Relaxed structures from a DFT study of these cases:
- the reaction O-H* + MoCl5 → O-MoCl4* + HCl on β-Si3N4(0001) with 6.0 OH and 6.0 NH per nm²
- MoCl5 adsorbed on β-Si3N4(0001) with 6.0 OH and 6.0 NH per nm²

They can include metastable forms and reference structures, such as a clean host or a free molecule. Learned potentials proposed many of the starting structures, and made any amorphous part.

A slab (H36N60O9Si45), relaxed in r2SCAN+rVV10 with the first 60 atoms held:
150
Lattice="13.1581 0 0 -6.5791 11.3953 0 0 0 27.5" pbc="T T F"
H 10.907 0.976 6
H 6.859 1.361 6
H 1.971 1.461 6
H 4.328 4.775 6
H 0.28 5.159 6
H 8.55 5.26 6
H -2.251 8.573 6
H 6.859 8.958 6
H 1.971 9.058 6
H 4.546 1.866 6.36
H -0.657 2.727 6.36
H 9.268 3.005 6.359
H -2.033 5.664 6.36
H 5.922 6.525 6.36
H 2.69 6.803 6.359
H 4.546 9.463 6.36
H -0.657 10.323 6.36
H -3.89 10.602 6.359
N 8.772 0 7.197
Si 10.487 0.212 7.197
Si 7.731 1.378 7.197
Si 1.52 2.207 7.197
N -0.203 2.392 7.197
N 4.609 2.426 7.197
N 8.752 2.779 7.197
N 2.193 3.798 7.197
Si 3.908 4.011 7.197
Si 1.152 5.177 7.197
Si 8.099 6.006 7.197
N -1.97 6.225 7.197
N 6.376 6.19 7.197
N 2.173 6.577 7.197
N -4.386 7.597 7.197
Si -2.672 7.809 7.197
Si 7.731 8.975 7.197
Si 1.52 9.804 7.197
N -0.203 9.989 7.197
N 4.609 10.023 7.197
N -4.406 10.375 7.197
N 4.386 0 8.649
N 10.985 1.02 8.649
N 1.97 1.372 8.649
N 6.782 1.406 8.649
Si 5.059 1.591 8.649
Si -1.152 2.42 8.649
Si 9.251 3.586 8.649
N -2.193 3.798 8.649
N 4.406 4.818 8.649
N 0.203 5.205 8.649
N 8.549 5.171 8.649
Si -1.52 5.39 8.649
Si 5.427 6.218 8.649
Si 2.672 7.384 8.649
N 4.386 7.597 8.649
N -2.173 8.617 8.649
N 1.97 8.969 8.649
N 6.782 9.003 8.649
Si 5.059 9.188 8.649
Si -1.152 10.017 8.649
Si -3.908 11.183 8.649
Si 10.488 0.205 10.099
Si 7.737 1.384 10.097
Si 1.51 2.21 10.1
N -0.219 2.391 10.098
N 4.619 2.414 10.099
N 8.756 2.79 10.098
N 2.19 3.801 10.114
Si 3.909 4.001 10.097
Si 1.16 5.191 10.102
Si 8.084 6.008 10.095
N -1.966 6.204 10.102
N 6.361 6.196 10.095
N 2.185 6.593 10.1
N -4.383 7.596 10.123
Si -2.662 7.792 10.097
Si 7.743 8.986 10.099
Si 1.506 9.801 10.099
N -0.219 9.989 10.097
N 4.621 10.015 10.103
N -4.394 10.389 10.103
N 2.191 11.391 10.12
N 10.953 1.027 11.548
N 1.98 1.391 11.542
N 4.394 4.815 11.537
N 8.523 5.173 11.546
N -2.159 8.587 11.549
N 1.95 8.97 11.549
N 6.798 1.403 11.553
Si 5.072 1.594 11.566
Si -1.154 2.407 11.565
Si 9.244 3.602 11.557
N 0.22 5.229 11.552
Si -1.497 5.378 11.565
Si 5.409 6.205 11.552
Si 2.672 7.398 11.567
N 6.803 9.005 11.557
Si 5.081 9.192 11.566
Si -1.162 10 11.557
Si -3.908 11.211 11.564
N 10.96 3.795 11.66
N 4.392 7.603 11.66
N -2.186 11.391 11.663
N -0.132 2.392 12.918
N 4.598 2.488 12.93
N 4.598 10.082 12.938
Si 10.48 0.224 12.999
Si 7.727 1.353 13
Si 1.556 2.22 13.02
N 8.743 2.737 12.973
Si 3.895 4.028 13.012
Si 1.145 5.15 13.029
Si 8.116 6.014 13.006
N -2.011 6.237 12.97
N 6.415 6.216 12.954
N 2.176 6.533 12.97
Si -2.678 7.813 13.013
Si 7.739 8.957 13.004
Si 1.552 9.801 13.017
N -0.159 10.005 12.961
N -4.402 10.33 12.967
N 2.202 3.807 13.149
N -4.377 7.594 13.157
N 2.197 11.392 13.157
H 9.535 2.638 13.607
H -2.459 5.613 13.638
H 2.946 6.441 13.632
H 6.082 6.917 13.611
H -3.637 10.269 13.637
H -0.481 10.724 13.605
H 4.584 1.954 13.79
H -0.595 2.633 13.786
H 4.587 9.531 13.787
H 8.424 4.228 14.206
H 5.29 5.158 14.245
H -1.298 8.992 14.22
H 1.776 0.46 14.279
O 10.947 1.143 14.292
O 6.709 1.319 14.303
O 2.025 1.393 14.345
O 4.36 4.893 14.32
O 0.189 5.163 14.348
O 8.612 5.176 14.32
H -0.542 5.792 14.253
H 1.862 8.034 14.26
O -2.214 8.679 14.321
O 6.727 8.917 14.313
O 2.022 8.988 14.351
H 10.654 0.812 15.144
H 7.12 0.979 15.103
H 7.164 8.585 15.103

A slab (Cl4H35MoN60O9Si45, net moment 1 μB), relaxed in r2SCAN+rVV10 with the first 60 atoms held:
154
Lattice="13.1581 0 0 -6.5791 11.3953 0 0 0 27.5" pbc="T T F"
H 10.907 0.976 6
H 6.859 1.361 6
H 1.971 1.461 6
H 4.328 4.775 6
H 0.28 5.159 6
H 8.55 5.26 6
H -2.251 8.573 6
H 6.859 8.958 6
H 1.971 9.058 6
H 4.546 1.866 6.36
H -0.657 2.727 6.36
H 9.269 3.005 6.359
H -2.033 5.664 6.36
H 5.922 6.525 6.36
H 2.689 6.803 6.359
H 4.546 9.463 6.36
H -0.657 10.323 6.36
H -3.89 10.602 6.359
N 8.772 0 7.197
Si 10.487 0.212 7.197
Si 7.731 1.379 7.197
Si 1.52 2.207 7.197
N -0.203 2.392 7.197
N 4.609 2.426 7.197
N 8.752 2.779 7.197
N 2.193 3.798 7.197
Si 3.908 4.011 7.197
Si 1.152 5.177 7.197
Si 8.099 6.006 7.197
N -1.97 6.225 7.197
N 6.376 6.191 7.197
N 2.173 6.577 7.197
N -4.386 7.597 7.197
Si -2.672 7.809 7.197
Si 7.731 8.975 7.197
Si 1.52 9.804 7.197
N -0.203 9.989 7.197
N 4.609 10.023 7.197
N -4.406 10.375 7.197
N 4.386 0 8.649
N 10.985 1.02 8.649
N 1.97 1.372 8.649
N 6.783 1.406 8.649
Si 5.059 1.591 8.649
Si -1.152 2.42 8.649
Si 9.251 3.586 8.649
N -2.193 3.799 8.649
N 4.406 4.818 8.649
N 0.203 5.205 8.649
N 8.549 5.171 8.649
Si -1.52 5.389 8.649
Si 5.427 6.218 8.649
Si 2.672 7.384 8.649
N 4.386 7.597 8.649
N -2.173 8.617 8.649
N 1.97 8.969 8.649
N 6.782 9.003 8.649
Si 5.059 9.188 8.649
Si -1.152 10.017 8.649
Si -3.908 11.183 8.649
N 8.767 0.002 10.123
Si 10.489 0.207 10.099
Si 7.738 1.397 10.098
Si 1.512 2.211 10.095
N -0.217 2.392 10.098
N 4.619 2.408 10.101
N 8.765 2.792 10.1
N 2.198 3.8 10.107
Si 3.916 3.997 10.098
Si 1.159 5.183 10.101
Si 8.081 6.008 10.097
N -1.96 6.209 10.104
N 6.356 6.201 10.099
N 2.18 6.593 10.102
N 8.769 7.594 10.107
Si -2.671 7.791 10.094
Si 7.74 8.985 10.096
Si 1.506 9.809 10.086
N -0.22 9.985 10.104
N 4.609 10.012 10.1
N -4.394 10.387 10.099
N 10.967 1.022 11.549
N 1.98 1.386 11.534
N 4.423 4.795 11.546
N 0.224 5.198 11.55
N 8.518 5.174 11.546
N -2.194 8.603 11.541
N 1.967 8.978 11.544
N 6.793 9.019 11.544
N 6.797 1.426 11.55
Si 5.073 1.586 11.567
Si -1.154 2.418 11.566
Si 9.251 3.613 11.561
Si -1.49 5.395 11.578
Si 5.416 6.205 11.566
Si 2.662 7.383 11.574
Si 5.076 9.186 11.559
Si -1.179 9.988 11.561
Si -3.915 11.202 11.561
N -2.192 3.806 11.664
N 4.381 7.599 11.674
N -2.19 11.389 11.671
N -0.136 2.384 12.926
Si 1.52 9.862 12.93
N 4.569 10.071 12.945
Si 10.478 0.244 13.003
Si 7.718 1.379 13.017
Si 1.548 2.216 13.004
N 4.585 2.446 12.977
N 8.75 2.743 12.966
Si 3.898 4.025 13.015
Si 1.143 5.135 13.026
Si 8.121 6.016 13.014
N 6.413 6.213 12.969
N -1.98 6.289 12.955
N 2.138 6.532 12.963
Si -2.702 7.824 13.011
Si 7.724 8.957 13.007
N -0.161 9.984 12.956
N -4.422 10.341 12.968
N 8.768 0.012 13.144
N 2.211 3.79 13.113
N 8.758 7.599 13.104
H 4.1 1.831 13.631
H 9.511 2.682 13.64
H 6.101 6.91 13.643
H -3.661 10.261 13.642
H 2.827 6.554 13.711
H 4.345 9.465 13.726
H -0.533 10.579 13.692
H -0.6 2.624 13.794
H -2.162 5.69 13.754
H 1.852 0.458 14.265
O 10.94 1.149 14.294
O 6.763 1.323 14.338
O 2.076 1.4 14.319
H 6.017 1.943 14.266
H 8.415 4.26 14.281
O 4.357 4.88 14.327
H 5.274 5.189 14.254
O 8.623 5.204 14.335
O -2.347 8.729 14.325
O 6.781 8.879 14.342
O 2.009 9.021 14.341
O 0.205 5.054 14.356
H 6.205 9.633 14.505
H -1.449 8.685 14.67
H 0 5.888 14.796
H 10.693 0.774 15.148
Mo 2.068 8.84 16.102
Cl -0.001 7.74 16.235
Cl 4.134 9.947 16.326
Cl 3.062 6.953 16.8
Cl 1.192 10.415 17.45

A slab (Cl5H36MoN60O9Si45, net moment 1 μB), relaxed in r2SCAN+rVV10 with the first 60 atoms held:
156
Lattice="13.1581 0 0 -6.5791 11.3953 0 0 0 27.5" pbc="T T F"
H 10.907 0.976 6
H 6.859 1.361 6
H 1.971 1.461 6
H 4.328 4.775 6
H 0.28 5.159 6
H 8.55 5.26 6
H -2.251 8.573 6
H 6.859 8.958 6
H 1.971 9.058 6
H 4.546 1.866 6.36
H -0.657 2.727 6.36
H 9.268 3.005 6.359
H -2.033 5.664 6.36
H 5.922 6.525 6.36
H 2.69 6.803 6.359
H 4.546 9.463 6.36
H -0.657 10.323 6.36
H -3.89 10.602 6.359
N 8.772 0 7.197
Si 10.487 0.212 7.197
Si 7.731 1.378 7.197
Si 1.52 2.207 7.197
N -0.203 2.392 7.197
N 4.609 2.426 7.197
N 8.752 2.779 7.197
N 2.193 3.798 7.197
Si 3.908 4.011 7.197
Si 1.152 5.177 7.197
Si 8.099 6.006 7.197
N -1.97 6.225 7.197
N 6.376 6.19 7.197
N 2.173 6.577 7.197
N -4.386 7.597 7.197
Si -2.672 7.809 7.197
Si 7.731 8.975 7.197
Si 1.52 9.804 7.197
N -0.203 9.989 7.197
N 4.609 10.023 7.197
N -4.406 10.375 7.197
N 4.386 0 8.649
N 10.985 1.02 8.649
N 1.97 1.372 8.649
N 6.782 1.406 8.649
Si 5.059 1.591 8.649
Si -1.152 2.42 8.649
Si 9.251 3.586 8.649
N -2.193 3.798 8.649
N 4.406 4.818 8.649
N 0.203 5.205 8.649
N 8.549 5.171 8.649
Si -1.52 5.39 8.649
Si 5.427 6.218 8.649
Si 2.672 7.384 8.649
N 4.386 7.597 8.649
N -2.173 8.617 8.649
N 1.97 8.969 8.649
N 6.782 9.003 8.649
Si 5.059 9.188 8.649
Si -1.152 10.017 8.649
Si -3.908 11.183 8.649
Si 10.494 0.206 10.101
Si 7.743 1.389 10.097
Si 1.512 2.2 10.096
N -0.213 2.397 10.094
N 4.62 2.418 10.103
N 8.763 2.791 10.095
N 2.189 3.794 10.103
Si 3.905 4 10.094
Si 1.153 5.171 10.093
Si 8.091 6.011 10.095
N -1.955 6.22 10.099
N 6.36 6.192 10.1
N 2.173 6.588 10.11
N 8.768 7.6 10.104
Si -2.673 7.802 10.099
Si 7.736 8.986 10.102
Si 1.506 9.808 10.097
N -0.215 9.976 10.102
N 4.608 10.005 10.11
N -4.399 10.386 10.097
N 2.196 11.39 10.119
N 10.966 1.038 11.541
N 1.995 1.375 11.53
N 6.805 1.403 11.543
N 4.337 4.85 11.54
N 0.212 5.196 11.541
N 8.57 5.194 11.529
Si 2.69 7.421 11.526
N -2.196 8.607 11.546
Si 5.085 1.575 11.559
Si -1.154 2.423 11.558
Si 9.254 3.615 11.552
Si -1.516 5.401 11.572
Si 5.425 6.199 11.564
N 1.965 8.974 11.57
N 6.79 8.999 11.554
Si 5.077 9.195 11.585
Si -1.163 9.985 11.566
Si -3.9 11.187 11.562
N -2.18 11.38 11.649
N -2.189 3.81 11.652
N 4.381 7.59 11.674
N -0.111 2.439 12.903
N 4.629 2.475 12.923
N 8.743 2.759 12.95
N 6.435 6.147 12.923
N -0.136 9.964 12.942
N 4.574 10.085 12.95
Si 10.492 0.252 13.005
Si 7.72 1.391 13.007
Si 1.569 2.178 13.005
Si 3.926 3.996 12.985
Si 1.064 4.986 13.013
Si 8.126 6 13.006
N -1.961 6.298 12.958
N 2.06 6.559 13.042
Si -2.693 7.832 13.021
Si 7.722 8.938 13.015
Si 1.552 9.87 12.999
N -4.419 10.32 12.955
N 8.784 0.036 13.129
N 2.233 3.77 13.089
N 8.767 7.586 13.118
H 1.443 7.236 13.507
H 9.49 2.719 13.64
H 2.84 6.474 13.711
H -3.691 10.304 13.666
H 4.901 2.042 13.799
H -0.601 2.501 13.789
H -2.105 5.704 13.768
H 5.93 6.171 13.801
H 4.853 9.659 13.829
H -0.601 10.312 13.774
O 10.973 1.183 14.269
O 6.732 1.432 14.303
H 8.326 4.283 14.344
O 4.393 4.894 14.274
O 0.158 4.979 14.342
O -2.313 8.739 14.326
O 6.724 8.987 14.318
H 1.725 0.474 14.368
O 2.002 1.4 14.362
O 8.601 5.21 14.351
O 1.981 9.051 14.385
H -1.53 8.497 14.846
H 0.104 5.764 14.918
H 6.976 0.847 15.042
H 10.746 0.806 15.131
H 3.902 4.769 15.092
H 6.971 8.428 15.059
Cl 3.471 7.065 16.086
Cl 0.056 7.484 16.05
Mo 2.029 8.906 16.245
Cl 3.881 10.319 16.43
Cl 0.52 10.731 16.456
Cl 1.886 8.628 18.497

A slab (H36N60O9Si45), relaxed in r2SCAN+rVV10 with the first 60 atoms held:
150
Lattice="13.1581 0 0 -6.5791 11.3953 0 0 0 27.5" pbc="T T F"
H 10.907 0.976 6
H 6.859 1.361 6
H 1.971 1.461 6
H 4.328 4.775 6
H 0.28 5.159 6
H 8.55 5.26 6
H -2.251 8.573 6
H 6.859 8.958 6
H 1.971 9.058 6
H 4.546 1.866 6.36
H -0.657 2.727 6.36
H 9.268 3.005 6.359
H -2.033 5.664 6.36
H 5.922 6.525 6.36
H 2.69 6.803 6.359
H 4.546 9.463 6.36
H -0.657 10.323 6.36
H -3.89 10.602 6.359
N 8.772 0 7.197
Si 10.487 0.212 7.197
Si 7.731 1.378 7.197
Si 1.52 2.207 7.197
N -0.203 2.392 7.197
N 4.609 2.426 7.197
N 8.752 2.779 7.197
N 2.193 3.798 7.197
Si 3.908 4.011 7.197
Si 1.152 5.177 7.197
Si 8.099 6.006 7.197
N -1.97 6.225 7.197
N 6.376 6.19 7.197
N 2.173 6.577 7.197
N -4.386 7.597 7.197
Si -2.672 7.809 7.197
Si 7.731 8.975 7.197
Si 1.52 9.804 7.197
N -0.203 9.989 7.197
N 4.609 10.023 7.197
N -4.406 10.375 7.197
N 4.386 0 8.649
N 10.985 1.02 8.649
N 1.97 1.372 8.649
N 6.782 1.406 8.649
Si 5.059 1.591 8.649
Si -1.152 2.42 8.649
Si 9.251 3.586 8.649
N -2.193 3.798 8.649
N 4.406 4.818 8.649
N 0.203 5.205 8.649
N 8.549 5.171 8.649
Si -1.52 5.39 8.649
Si 5.427 6.218 8.649
Si 2.672 7.384 8.649
N 4.386 7.597 8.649
N -2.173 8.617 8.649
N 1.97 8.969 8.649
N 6.782 9.003 8.649
Si 5.059 9.188 8.649
Si -1.152 10.017 8.649
Si -3.908 11.183 8.649
Si 10.488 0.202 10.098
Si 7.738 1.385 10.097
Si 1.509 2.207 10.1
N -0.219 2.388 10.099
N 4.62 2.417 10.101
N 8.755 2.79 10.097
N 2.188 3.799 10.116
Si 3.905 4.003 10.098
Si 1.158 5.19 10.099
Si 8.091 6.009 10.094
N -1.961 6.205 10.101
N 6.364 6.192 10.099
N 2.18 6.591 10.096
N -4.381 7.598 10.118
Si -2.662 7.792 10.097
Si 7.742 8.985 10.1
Si 1.504 9.802 10.098
N -0.22 9.99 10.097
N 4.619 10.013 10.105
N -4.395 10.389 10.101
N 2.19 11.391 10.119
N 10.948 1.025 11.549
N 1.981 1.387 11.543
N 4.373 4.825 11.545
N 8.564 5.187 11.535
N -2.159 8.586 11.55
N 1.947 8.97 11.549
N 6.797 1.402 11.553
Si 5.073 1.592 11.565
Si -1.157 2.401 11.565
Si 9.248 3.605 11.553
N 0.218 5.223 11.551
Si -1.501 5.376 11.565
Si 5.416 6.206 11.558
Si 2.67 7.399 11.558
N 4.386 7.598 11.648
N 6.802 8.994 11.554
Si 5.082 9.183 11.567
Si -1.164 9.999 11.557
Si -3.912 11.202 11.566
N 10.964 3.791 11.661
N -2.188 11.391 11.666
N -0.137 2.38 12.921
N 4.603 2.491 12.934
N 6.43 6.16 12.924
N 4.605 10.078 12.938
Si 10.482 0.217 13
Si 7.73 1.354 12.997
Si 1.549 2.207 13.019
N 8.741 2.739 12.967
Si 3.89 4.024 12.996
Si 1.14 5.145 13.022
Si 8.114 6.002 13.002
N -2.003 6.235 12.974
N 2.168 6.532 12.96
Si -2.682 7.811 13.014
Si 7.725 8.938 13.014
Si 1.55 9.8 13.017
N -0.161 10.008 12.96
N -4.413 10.318 12.959
N 2.195 3.796 13.157
N -4.377 7.583 13.155
N 2.197 11.389 13.159
H 9.526 2.655 13.61
H -2.463 5.611 13.635
H 2.947 6.461 13.611
H -3.658 10.263 13.641
H -0.483 10.729 13.601
H 4.587 1.946 13.787
H -0.605 2.606 13.79
H 5.923 6.181 13.8
H 4.696 9.556 13.801
H 8.386 4.233 14.23
H 1.836 8.026 14.241
H -1.3 8.997 14.205
H 1.776 0.456 14.293
O 10.949 1.131 14.298
O 6.721 1.321 14.311
O 2.025 1.39 14.349
O 4.365 4.918 14.312
O 8.604 5.176 14.327
H -0.541 5.786 14.252
O -2.211 8.675 14.32
O 6.749 8.96 14.342
O 0.2 5.166 14.353
O 2.003 8.977 14.351
H 7.079 8.391 15.042
H 10.642 0.798 15.145
H 7.136 0.931 15.085
H 3.848 4.71 15.095
